Relaxed structures: P4/nmm BaHCl(001) on R3m GeTe(11-20)

4 cells of BaHCl(001) on 3 of GeTe(11-20), with [100] along [1-10-1]; the film is strained by +4.2% and −2.2% in the plane and −1.1% along its normal. The learned potential PET-MAD placed the film on the substrate, for up to three pairs of terminations. DFT then relaxed up to 6 Å on each side of the interface, with the rest of the substrate held and the rest of the film rigid, and the same atoms of each slab alone.

The interface (24 Ba, 24 Cl, 33 Ge, 24 H and 33 Te atoms), relaxed in r2SCAN+rVV10:
138
Lattice="4.3195 0 0 0.843 18.0058 0 0 0 56" pbc="T T F"
Te 4.105 2.761 6.628
Te 4.386 8.762 6.628
Te 4.667 14.764 6.628
Ge 4.02 0.068 6.898
Ge 4.301 6.07 6.898
Ge 4.582 12.072 6.898
Ge 2.08 2.937 8.509
Ge 2.361 8.939 8.509
Ge 2.642 14.941 8.509
Te 2.084 5.783 8.702
Te 2.365 11.785 8.702
Te 2.646 17.787 8.702
Te 4.142 2.795 10.895
Te 4.423 8.796 10.895
Te 4.704 14.798 10.895
Ge 4.233 0.078 10.974
Ge 4.514 6.08 10.974
Ge 4.795 12.082 10.974
Ge 2.281 2.988 12.959
Te 2.133 5.795 12.959
Ge 2.562 8.99 12.959
Te 2.414 11.797 12.959
Ge 2.843 14.992 12.959
Te 2.695 17.799 12.959
Te 4.152 2.794 15.047
Ge 4.582 5.989 15.047
Te 4.433 8.796 15.047
Ge 4.863 11.991 15.047
Te 4.714 14.798 15.047
Ge 5.144 17.993 15.047
Ge 2.281 2.988 17.135
Te 2.133 5.795 17.135
Ge 2.562 8.99 17.135
Te 2.414 11.797 17.135
Ge 2.843 14.992 17.135
Te 2.695 17.799 17.135
Te 4.152 2.794 19.224
Ge 4.582 5.989 19.224
Te 4.433 8.796 19.224
Ge 4.863 11.991 19.224
Te 4.714 14.798 19.224
Ge 5.144 17.993 19.224
Ge 2.281 2.988 21.312
Te 2.133 5.795 21.312
Ge 2.562 8.99 21.312
Te 2.414 11.797 21.312
Ge 2.843 14.992 21.312
Te 2.695 17.799 21.312
Ge 4.203 0.076 23.279
Ge 4.503 6.07 23.298
Ge 4.779 12.065 23.295
Te 4.111 2.779 23.4
Te 4.403 8.78 23.387
Te 4.683 14.781 23.4
Te 2.36 11.795 25.526
Te 2.631 17.772 25.538
Ge 2.344 8.964 25.621
Ge 2.651 14.911 25.643
Ge 2.04 2.913 25.69
Te 2.047 5.788 25.651
Ge 4.005 0.035 27.345
Ge 4.6 12.072 27.367
Te 4.077 2.708 27.532
Ge 4.279 6.164 27.466
Te 4.35 8.829 27.498
Te 4.659 14.744 27.53
Cl 2.23 11.974 30.014
Cl 2.022 7.34 30.248
Cl 2.484 16.604 30.224
Cl 1.835 2.994 30.498
Ba 4.292 9.694 31.124
Ba 4.517 14.278 31.155
Ba 3.896 0.752 31.274
Ba 4.089 5.196 31.293
H 2.139 9.744 32.616
H 4.404 11.976 32.597
H 2.358 14.217 32.634
H 1.733 0.702 32.748
H 4.198 7.508 32.675
H 4.63 16.465 32.681
H 3.994 2.97 32.76
H 1.933 5.251 32.764
Ba 2.04 7.487 34.141
Ba 2.248 11.976 34.117
Ba 2.467 16.479 34.146
Ba 1.833 2.975 34.156
Cl 3.886 0.726 35.132
Cl 4.096 5.228 35.132
Cl 4.307 9.729 35.132
Cl 4.518 14.231 35.132
Cl 1.832 2.978 37.334
Cl 2.043 7.479 37.334
Cl 2.253 11.981 37.334
Cl 2.464 16.482 37.334
Ba 3.886 0.727 38.313
Ba 4.097 5.228 38.313
Ba 4.307 9.729 38.313
Ba 4.518 14.231 38.313
H 1.726 0.727 39.795
H 3.991 2.978 39.783
H 1.937 5.229 39.795
H 4.202 7.479 39.783
H 2.148 9.73 39.795
H 4.413 11.981 39.783
H 2.359 14.232 39.795
H 4.624 16.482 39.783
Ba 1.831 2.978 41.265
Ba 2.042 7.479 41.265
Ba 2.253 11.98 41.265
Ba 2.464 16.482 41.265
Cl 3.886 0.726 42.244
Cl 4.096 5.228 42.244
Cl 4.307 9.729 42.244
Cl 4.518 14.231 42.244
Cl 1.832 2.978 44.447
Cl 2.043 7.479 44.447
Cl 2.253 11.981 44.447
Cl 2.464 16.482 44.447
Ba 3.882 0.726 45.422
Ba 4.093 5.227 45.422
Ba 4.303 9.729 45.422
Ba 4.514 14.23 45.422
H 1.724 0.721 46.889
H 3.986 2.974 46.883
H 1.935 5.223 46.889
H 4.197 7.475 46.883
H 2.146 9.724 46.889
H 4.408 11.976 46.883
H 2.356 14.226 46.889
H 4.619 16.478 46.883
Ba 1.832 2.974 48.359
Ba 2.043 7.476 48.359
Ba 2.253 11.977 48.359
Ba 2.464 16.479 48.359
Cl 3.884 0.724 49.376
Cl 4.095 5.226 49.376
Cl 4.306 9.727 49.376
Cl 4.516 14.228 49.376

The strained slab of P4/nmm BaHCl(001) alone (24 Ba, 24 Cl and 24 H atoms), relaxed in r2SCAN+rVV10:
72
Lattice="4.3195 0 0 0.843 18.0058 0 0 0 33.6" pbc="T T F"
Cl 1.869 2.965 7.222
Cl 2.079 7.471 7.217
Cl 2.29 11.969 7.22
Cl 2.5 16.468 7.216
Ba 3.926 0.715 8.233
Ba 4.138 5.222 8.234
Ba 4.351 9.721 8.232
Ba 4.558 14.22 8.229
H 1.764 0.714 9.707
H 4.032 2.964 9.701
H 1.976 5.217 9.706
H 4.243 7.464 9.7
H 2.187 9.717 9.71
H 4.453 11.965 9.698
H 2.396 14.217 9.708
H 4.663 16.469 9.7
Ba 1.874 2.967 11.164
Ba 2.086 7.47 11.168
Ba 2.295 11.97 11.167
Ba 2.504 16.472 11.168
Cl 3.924 0.713 12.14
Cl 4.135 5.214 12.14
Cl 4.346 9.716 12.14
Cl 4.556 14.217 12.14
Cl 1.87 2.964 14.343
Cl 2.081 7.466 14.343
Cl 2.292 11.967 14.343
Cl 2.503 16.469 14.343
Ba 3.924 0.713 15.322
Ba 4.135 5.215 15.322
Ba 4.346 9.716 15.322
Ba 4.557 14.217 15.322
H 1.765 0.714 16.804
H 4.03 2.964 16.791
H 1.976 5.215 16.804
H 4.241 7.466 16.791
H 2.186 9.717 16.804
H 4.451 11.967 16.791
H 2.397 14.218 16.804
H 4.662 16.469 16.791
Ba 1.87 2.964 18.273
Ba 2.081 7.465 18.273
Ba 2.291 11.967 18.273
Ba 2.502 16.468 18.273
Cl 3.924 0.713 19.252
Cl 4.135 5.214 19.252
Cl 4.346 9.716 19.252
Cl 4.556 14.217 19.252
Cl 1.87 2.964 21.455
Cl 2.081 7.466 21.455
Cl 2.292 11.967 21.455
Cl 2.503 16.469 21.455
Ba 3.92 0.712 22.43
Ba 4.131 5.214 22.43
Ba 4.342 9.715 22.43
Ba 4.552 14.217 22.43
H 1.763 0.708 23.898
H 4.025 2.96 23.891
H 1.973 5.209 23.898
H 4.235 7.462 23.891
H 2.184 9.711 23.898
H 4.446 11.963 23.891
H 2.395 14.212 23.898
H 4.657 16.465 23.891
Ba 1.87 2.961 25.367
Ba 2.081 7.462 25.367
Ba 2.292 11.964 25.367
Ba 2.502 16.465 25.367
Cl 3.923 0.711 26.384
Cl 4.133 5.212 26.384
Cl 4.344 9.713 26.384
Cl 4.555 14.215 26.384
